Relaxed point defects in SrCrO3 (Pm-3m)

Each is one defect in a periodic cell, named by the atoms that it adds and removes. Nearby atoms may have rearranged, and its site needn't be the most stable one. Unless it was free, the lattice is the bulk crystal's, which may come from another functional.

One O vacancy (Cr16O47Sr16, net moment 1 μB), relaxed in r2SCAN:
79
Lattice="7.465 -7.699 0 7.465 0 7.699 14.9301 -15.3979 15.3979" pbc="T T T"
O 5.627 -5.774 0.033
O 7.602 -6.046 1.925
O 9.331 -9.539 3.809
O 5.627 -5.774 3.816
O 9.331 -5.795 3.838
Sr 11.241 -7.702 3.925
Sr 3.763 -3.863 3.873
Sr 7.449 -3.829 3.9
Cr 9.331 -9.612 5.774
O 11.195 -9.623 5.774
O 9.331 -7.695 5.779
Cr 5.599 -5.771 5.774
O 7.467 -5.767 5.796
Cr 9.331 -5.768 5.781
O 11.195 -5.767 5.796
O 5.599 -3.853 5.774
O 9.331 -3.837 5.801
Cr 5.599 -1.922 5.774
Sr 11.214 -11.528 7.649
Sr 14.899 -11.562 7.675
O 9.331 -9.624 7.698
O 13.068 -9.624 7.706
Sr 7.476 -7.694 7.683
Sr 11.187 -7.694 7.683
O 9.331 -5.775 7.72
O 14.953 -13.416 9.624
O 13.018 -11.59 9.624
O 11.168 -9.655 9.624
Cr 9.331 -9.551 9.624
Cr 13.034 -9.617 9.624
O 15.012 -9.471 9.624
O 9.331 -7.708 9.624
O 12.983 -7.67 9.624
Cr 9.331 -5.818 9.624
Cr 13.063 -5.816 9.624
O 11.174 -5.717 9.624
O 9.331 -3.835 9.624
Cr 9.331 -2.12 9.624
O 16.796 -17.323 11.549
O 16.796 -13.474 11.528
O 13.068 -9.624 11.541
Sr 18.679 -19.227 11.599
Sr 14.941 -15.393 11.564
Sr 18.652 -15.393 11.564
Sr 14.899 -11.562 11.572
Sr 14.886 -7.702 11.624
O 16.796 -11.536 13.447
Cr 16.796 -17.311 13.474
O 18.66 -17.322 13.474
O 16.796 -15.394 13.468
Cr 13.064 -13.47 13.473
O 14.932 -13.466 13.452
Cr 16.796 -13.467 13.467
O 18.66 -13.466 13.452
O 13.064 -11.552 13.473
Cr 13.064 -9.621 13.473
O 14.932 -9.623 13.473
O 13.064 -7.691 13.473
Sr 18.707 -15.401 15.323
Sr 14.914 -11.528 15.348
Sr 18.693 -19.261 15.374
O 20.525 -17.323 15.405
O 16.796 -17.238 15.438
O 16.796 -13.494 15.41
O 20.5 -13.473 15.431
O 20.574 -19.289 17.323
O 22.425 -17.354 17.323
Cr 20.558 -17.316 17.323
O 18.581 -17.17 17.323
O 20.61 -15.369 17.323
O 18.525 -13.745 17.323
Cr 20.53 -13.515 17.323
Cr 16.796 -13.265 17.323
O 16.796 -11.552 17.323
O 20.525 -17.323 19.24
O 20.5 -13.473 19.214
O 22.397 -17.322 21.173
O 20.529 -15.39 21.172
Sr 22.351 -15.401 23.022
